Relaxed structures: amorphous Bi50Ta34Zr16 oxide

A learned potential made each cell by melting and quenching, and DFT then relaxed it at 0 K.

A cell of the glass, with its volume free (Bi17O65Ta11Zr6), relaxed in r2SCAN+rVV10:
99
Lattice="11.4789 0 0 0 11.4789 0 0 0 11.4789" pbc="T T T"
O 8.976 5.104 0.022
O 2.885 2.622 0.408
O 9.239 8.782 0.633
O 11.411 3.145 0.747
O 8.935 2.209 0.922
O 10.893 0.522 1.04
Ta 4.219 1.163 1.126
O 5.696 2.733 1.093
O 2.083 5.189 1.098
Bi 10.26 6.783 1.098
O 2.762 11.475 1.187
O 0.848 8.22 1.345
O 3.44 7.747 1.444
O 6.284 8.807 1.506
Zr 10.778 9.961 1.466
Bi 7.918 4.433 1.787
O 8.227 6.571 2.031
Bi 4.413 4.206 2.132
O 5.389 0.023 2.187
Ta 2.073 6.715 2.412
O 9.054 10.809 2.408
Ta 9.242 1.153 2.568
O 3.874 2.244 2.892
O 0.242 6.09 2.854
O 10.202 8.401 2.918
Bi 4.684 9.06 2.928
O 0.51 10.416 3.14
Bi 1.514 0.881 3.25
O 9.56 4.22 3.15
O 7.728 1.673 3.508
O 3.201 5.676 3.517
Bi 7.946 8.079 3.502
O 10.666 1.422 3.739
O 5.874 4.379 3.768
O 5.725 7.341 3.76
O 2.015 7.965 3.915
Bi 5.424 0.886 4.107
Ta 10.845 5.097 4.31
Zr 0.112 8.758 4.298
O 3.39 11.355 4.252
O 0.586 3.791 4.522
O 6.007 10.091 4.609
O 8.837 6.54 4.717
Bi 5.06 5.756 5.196
Bi 7.971 3.608 5.352
O 0.015 6.725 5.414
O 1.387 0.982 5.458
O 1.376 9.681 5.811
O 10.353 9.103 5.855
Bi 11.122 2.149 5.958
O 9.843 4.572 5.963
Zr 2.854 11.142 6.233
Bi 2.311 7.609 6.299
O 3.958 3.787 6.439
Ta 5.819 9.649 6.438
O 6.628 4.81 6.529
O 3.847 9.276 6.614
O 4.818 0.104 6.712
Bi 9.655 6.901 6.688
O 6.209 7.869 6.67
O 8.071 1.94 6.809
O 7.375 10.436 7.12
O 10.488 0.338 7.174
O 1.06 3.095 7.295
Zr 11.448 10.019 7.372
Bi 5.699 2.118 7.491
O 2.453 5.724 7.629
Ta 2.663 3.743 7.773
O 0.825 8.062 7.928
Zr 8.587 0.259 8.036
O 1.706 11.114 8.027
O 10.865 5.52 8.207
O 9.685 9.734 8.416
O 3.468 2.062 8.477
O 8.209 5.537 8.723
Bi 6.13 5.652 8.663
O 6.783 0.889 8.885
Zr 1.131 6.266 9.114
O 5.949 3.577 9.296
O 2.241 4.319 9.663
Ta 9.746 5.006 9.711
Bi 2.481 0.687 9.79
O 9.723 3.139 9.782
O 9.384 0.527 10.016
O 10.047 7.245 10.006
O 7.62 9.294 10.125
O 0.725 1.884 10.185
Ta 9.584 9.018 10.191
O 2.247 7.254 10.329
O 4.638 9.129 10.559
Bi 6.774 2.09 10.706
O 0.091 5.226 10.651
O 6.276 6.67 10.709
O 11.193 9.838 10.841
O 4.903 0.902 10.861
Ta 10.45 1.737 11.056
Ta 6.233 8.472 11.132
Ta 1.465 3.828 11.417
Bi 2.441 8.985 11.384

A cell of the glass, with its volume free (Bi18O67Ta12Zr5), relaxed in r2SCAN+rVV10:
102
Lattice="11.5335 0 0 0 11.5335 0 0 0 11.5335" pbc="T T T"
Bi 6.337 9.249 0.048
Ta 4.111 6.526 0.072
O 9.135 6.716 0.217
Bi 1.566 3.516 0.621
Ta 0.568 11.528 0.634
Bi 7.323 5.489 0.685
O 10.42 10.849 0.75
O 11.326 4.561 1.113
O 1.782 10.183 1.149
O 4.975 10.568 1.24
O 5.596 6.697 1.319
O 2.802 6.876 1.566
Bi 10.094 8.434 1.603
O 4.763 1.978 1.889
O 0.845 1.174 2.172
Bi 3.39 9.351 2.249
O 8.403 9.425 2.321
O 7.436 0.594 2.354
Ta 5.489 0.403 2.49
O 2.888 4.28 2.463
O 8.256 4.68 2.557
Zr 10.252 4.761 2.817
O 10.035 6.836 3.066
O 10.139 2.754 3.212
Ta 2.433 5.951 3.179
O 3.83 11.201 3.438
O 0.667 5.431 3.684
Ta 8.311 10.913 3.651
Ta 11.507 1.586 3.848
O 6.335 10.385 3.82
O 10.192 11.468 3.78
Bi 3.727 2.604 3.892
Bi 7.368 2.835 3.879
O 11.088 9.021 3.86
O 5.483 3.971 4.147
O 1.774 7.678 4.081
O 5.56 1.289 4.334
O 1.231 2.862 4.388
Bi 6.537 8.165 4.412
O 3.688 5.978 4.564
Zr 11.321 7.135 4.711
O 0.94 0.097 4.821
O 4.319 8.674 4.766
O 8.503 9.433 4.954
O 8.057 0.722 5.065
O 10.172 5.223 5.115
Ta 11.296 10.302 5.252
O 6.768 6.215 5.525
Bi 4.819 10.922 5.475
O 10.728 2.067 5.736
O 3.208 0.962 5.824
O 7.907 3.412 5.908
Zr 5.118 5.052 5.866
Zr 2.885 7.807 5.928
Bi 0.335 3.869 6.228
O 1.033 9.216 6.248
O 3.856 3.469 6.304
O 10.179 7.918 6.402
O 6.485 9.035 6.419
O 1.065 6.569 6.472
Bi 8.569 5.344 6.645
O 10.058 10.825 6.605
Bi 9 1.557 6.851
O 3.995 6.427 6.96
Zr 8.482 9.369 7.04
Ta 3.495 1.875 7.371
O 3.535 9.007 7.574
O 5.138 0.823 7.686
O 1.627 2.577 7.68
O 10.102 3.907 7.789
O 6.104 4.777 7.773
Bi 0.117 7.957 7.945
O 7.982 7.63 8.095
Bi 5.449 7.777 8.21
O 7.729 10.954 8.279
O 2.518 0.552 8.574
O 10.795 1.282 8.653
O 9.83 9.112 8.862
O 4.134 3.315 8.996
Bi 2.695 4.949 8.974
Ta 6.086 0.241 9.35
Ta 0.904 1.53 9.318
O 10.268 6.398 9.284
Ta 6.077 3.93 9.436
O 6.637 2.112 9.502
O 5.551 9.706 9.465
Bi 3.178 10.172 9.61
O 3.967 6.719 9.662
O 1.035 3.534 9.869
Bi 10.138 4.298 9.87
O 7.892 4.533 9.875
Ta 8.764 7.585 9.89
Bi 9.284 11.006 10.123
O 4.479 0.274 10.291
O 0.975 11.184 10.261
O 6.926 7.26 10.377
O 5.345 4.854 10.929
O 7.223 11.341 10.897
O 8.738 9.135 11.048
O 2.635 5.206 11.144
O 0.303 1.726 11.243
O 4.096 8.452 11.527

A cell of the glass, with its volume free (Bi16O64Ta12Zr5), relaxed in r2SCAN+rVV10:
97
Lattice="11.326 0 0 0 11.326 0 0 0 11.326" pbc="T T T"
O 10.699 11.259 0.021
O 2.063 11.127 0.066
Ta 8.891 0.128 0.628
Bi 5.063 3.709 0.575
O 0.681 8.875 0.623
O 6.899 8.038 0.785
O 2.262 4.761 1.031
O 5.041 5.78 1.117
O 8.292 5.707 1.225
Zr 3.81 0.38 1.253
O 2.857 2.193 1.348
Ta 4.866 7.65 1.33
O 10.8 4.346 1.4
O 9.479 8.051 1.414
O 7.258 10.722 1.368
O 9.047 1.867 1.468
O 4.725 9.832 1.505
Ta 1.231 3.212 1.607
Ta 8.811 3.919 1.634
Zr 0.463 10.64 1.71
O 3.054 7.651 1.919
O 6.953 3.309 2.095
Bi 11.291 7.225 2.157
O 9.869 10.96 2.412
O 5.182 1.114 2.539
O 0.438 1.534 2.454
Zr 7.812 7.173 2.739
O 2.354 11.064 2.714
O 5.767 7.846 3.026
O 0.616 9.098 3.211
Bi 6.345 10.214 3.423
Zr 9.706 1.434 3.546
O 9.41 3.467 3.454
O 4.518 3.615 3.531
O 1.474 3.751 3.472
Bi 3.02 5.21 3.583
Ta 5.962 2.504 3.678
O 7.695 0.785 3.849
O 7.331 5.544 3.772
O 9.749 6.879 3.787
Bi 2.713 8.937 3.789
O 8.107 8.978 3.811
Bi 1.983 1.223 4.295
O 11.285 0.779 4.79
O 1.94 7.141 4.762
O 7.117 3.068 5.129
O 5.456 1.315 5.202
Bi 8.411 4.767 5.359
Bi 9.419 8.376 5.411
O 2.451 10.669 5.465
O 9.202 1.609 5.734
O 2.863 4.938 5.722
O 6.473 10.363 5.764
Ta 7.216 0.773 5.863
O 4.579 7.368 5.994
O 7.864 7.031 6.122
Ta 2.934 6.752 6.442
O 11.256 9.956 6.443
Ta 10.477 0.362 6.615
O 8.771 10.652 6.594
Bi 6.389 8.136 7.242
O 2.053 8.318 7.22
Ta 1.778 10.193 7.208
O 0.962 0.836 7.285
O 4.539 3.542 7.611
O 7.299 4.3 7.622
O 7.234 1 7.773
Bi 2.397 3.661 7.835
O 2.955 5.867 8.153
O 8.416 8.807 8.28
O 3.329 10.598 8.295
O 9.875 0.551 8.502
Ta 5.73 4.635 8.595
O 5.879 6.494 8.605
Bi 4.642 0.884 8.748
Ta 8.228 10.616 8.715
O 10.433 3.701 8.785
O 0.826 10.087 9.025
Bi 8.37 2.725 9.056
O 6.336 10.263 9.063
O 2.835 1.978 9.257
Bi 0.762 0.962 9.73
O 1.387 4.56 9.671
O 6.445 3.574 10.073
O 4.221 4.629 10.11
O 8.053 0.864 10.369
Bi 2.143 9.197 10.431
Ta 10.898 4.355 10.468
Bi 2.684 5.951 10.511
O 8.458 9.81 10.601
O 10.736 6.227 10.691
O 4.904 0.308 10.849
O 4.729 8.359 10.82
Bi 8.75 7.405 10.86
O 9.042 3.748 10.983
Zr 6.165 9.863 11.097
O 0.44 2.694 11.208

A cell of the glass, with its volume free (Bi17O65Ta11Zr6), relaxed in r2SCAN+rVV10:
99
Lattice="11.4845 0 0 0 11.4845 0 0 0 11.4845" pbc="T T T"
Zr 11.409 3.532 0.141
O 4.303 8.551 0.314
O 1.499 2.18 0.419
O 7.445 2.608 0.424
O 6.143 6.473 0.813
O 1.59 7.629 0.773
O 6.607 9.55 0.916
O 2.172 10.456 0.867
O 10.738 11.178 1.111
Ta 2.578 0.708 1.298
O 11.236 5.089 1.533
Bi 8.856 9.34 1.46
Ta 5.566 8.049 1.604
O 10.179 2.564 1.727
O 10.352 7.754 1.794
Ta 8.22 2.609 2.074
Bi 2.48 5.824 2.307
O 7.685 7.751 2.553
O 3.849 0.762 2.692
O 1.217 0.855 2.727
O 8.492 0.846 2.767
Zr 10.629 0.745 2.864
O 8.397 4.36 2.936
O 4.092 7.261 2.886
Bi 0.764 8.937 2.895
O 6.677 2.644 3.338
Bi 10.228 5.88 3.295
O 5.788 9.056 3.364
O 1.01 6.796 3.462
O 10.438 10.312 3.562
O 2.696 9.699 3.702
O 2.522 4.448 4.011
Bi 6.454 0.039 4.116
Ta 6.896 4.254 4.442
Ta 7.36 8.053 4.444
Bi 2.751 0.284 4.495
O 7.352 6.084 4.6
Zr 4.152 8.613 4.583
O 7.859 9.973 4.615
O 10.639 1.468 4.802
O 10.747 4.344 4.854
O 5.073 4.411 4.872
O 9.179 7.912 5.164
O 0.504 8.926 5.248
O 4.561 10.652 5.22
O 4.092 1.941 5.503
Ta 3.329 3.734 5.517
Bi 9.983 9.841 5.613
O 5.897 8.071 5.697
O 1.554 2.662 5.805
Ta 11.209 2.899 5.914
O 7.598 3.58 6.01
O 6.853 0.665 6.142
O 3.159 7.67 6.072
Zr 1.39 8.129 6.91
O 3.014 4.603 7.116
Bi 4.927 0.688 7.212
Bi 10.159 6.226 7.206
O 5.946 5.57 7.302
O 10.437 1.858 7.495
O 11.047 4.191 7.515
O 10.777 8.546 7.519
Bi 0.979 0.017 7.784
Bi 8.289 0.368 7.946
O 5.575 2.674 7.929
Ta 6.888 4.079 7.851
O 0.837 6.433 7.92
Bi 5.005 7.359 7.883
O 2.031 9.646 7.99
O 8.7 4.742 8.195
O 8.099 9.463 8.243
O 2.857 1.305 8.288
O 10.509 10.814 8.572
O 8.141 2.466 8.826
Ta 9.97 3.248 8.91
Zr 2.17 5.145 9.015
O 6.388 0.371 9.129
O 9.631 7.011 9.125
O 3.3 6.745 9.193
Ta 9.746 8.964 9.167
O 0.814 3.109 9.475
O 6.439 7.375 9.526
O 6.481 4.408 9.745
O 3.436 3.613 9.835
O 1.126 0.316 9.894
Ta 2.382 2.069 9.947
Bi 6.761 9.629 10.164
Bi 5.929 2.314 10.282
O 10.292 1.951 10.438
O 10.088 4.471 10.41
O 8.763 10.784 10.369
O 11.149 9.186 10.52
Bi 7.633 6.117 10.712
Zr 10.685 11.459 10.671
Bi 2.465 8.925 10.824
O 1.233 5.172 10.881
O 8.527 8.353 10.924
O 3.669 1.13 11.198
Bi 11.208 6.813 11.424

A cell of the glass, with its volume free (Bi17O65Ta11Zr6), relaxed in r2SCAN+rVV10:
99
Lattice="11.3217 0 0 0 11.3217 0 0 0 11.3217" pbc="T T T"
Bi 10.846 1.819 0.441
O 4.179 10.345 0.352
O 3.61 6.375 0.722
O 2.473 1.763 0.761
O 6.415 6.043 0.796
O 10.295 3.991 0.903
O 8.437 9.895 0.91
Zr 2.426 10.866 0.932
Zr 6.01 10.336 1.019
O 4.078 3.655 1.141
O 1.67 8.956 1.136
Ta 1.874 7.068 1.321
Bi 8.09 7.659 1.333
O 5.854 1.157 1.367
O 8.944 1.339 1.423
O 0.016 6.539 1.392
O 10.962 10.651 1.479
Ta 4.994 5.271 1.683
Ta 2.485 2.978 2.298
O 1.924 4.837 2.255
O 6.39 8.645 2.269
Ta 9.116 10.995 2.311
O 6.356 3.933 2.466
O 0.753 2.509 2.765
Bi 11.024 4.941 2.774
O 8.619 5.951 2.866
O 2.017 11.052 3.016
O 9.203 8.661 3.128
O 5.002 10.785 3.105
O 2.207 7.428 3.154
O 4.649 5.982 3.337
O 7.488 11.029 3.305
Bi 5.91 1.557 3.402
Bi 0.404 9.599 3.547
O 3.632 2.189 3.596
Ta 7.681 4.471 3.827
O 10.297 11.272 3.879
O 8.598 2.914 4.044
Ta 5.89 9.282 4.115
O 10.884 6.711 4.409
O 4.228 8.685 4.645
Zr 3.306 6.7 4.736
Ta 9.176 7.459 4.693
O 7.104 7.744 4.711
Bi 3.085 0.15 4.848
Bi 11.009 2.187 5.141
O 6.299 4.6 5.108
O 2.128 5.122 5.18
O 8.589 5.534 5.278
O 1.338 10.231 5.528
O 1.72 1.582 5.698
O 9.996 8.965 5.672
O 6.317 10.186 5.664
Bi 8.338 0 5.848
O 1.983 7.626 6.177
Zr 6.754 6.213 6.283
O 4.77 6.687 6.277
O 6.92 1.454 6.52
Bi 0.525 5.792 6.478
O 9.957 1.325 6.835
O 0.389 3.514 6.788
O 8.672 7.243 6.826
Bi 2.659 3.234 6.891
O 4.265 1.545 7.017
Ta 1.207 9.148 7.108
Bi 4.594 8.64 7.452
Ta 9.6 8.63 7.721
O 8.4 10.193 7.686
O 6.752 5.012 7.897
O 11.317 7.712 7.908
Ta 5.764 1.226 8.024
O 11.054 10.124 7.993
Bi 8.542 3.732 8.053
O 2.011 5.476 8.133
O 2.56 9.68 8.147
O 6.54 8.002 8.186
O 5.731 10.71 8.36
Bi 0.068 1.101 8.538
O 7.405 2.178 8.887
O 2.311 2.379 8.858
O 4.145 7.219 9.131
O 8.995 8.508 9.525
Zr 7.26 9.738 9.46
O 10.526 2.889 9.722
Bi 6.164 6.309 9.688
O 5.086 1.965 9.82
O 8.629 4.911 9.825
Ta 2.772 5.944 9.76
O 4.357 4.7 9.898
O 10.071 0.296 10.165
Zr 3.348 2.932 10.443
Bi 10.726 4.978 10.408
O 1.563 7.12 10.604
O 1.34 11.087 10.602
O 6.96 0.044 10.68
O 1.905 4.411 10.703
Bi 11.006 9.746 10.79
O 6.424 8.718 10.93
Bi 6.989 2.147 11.09
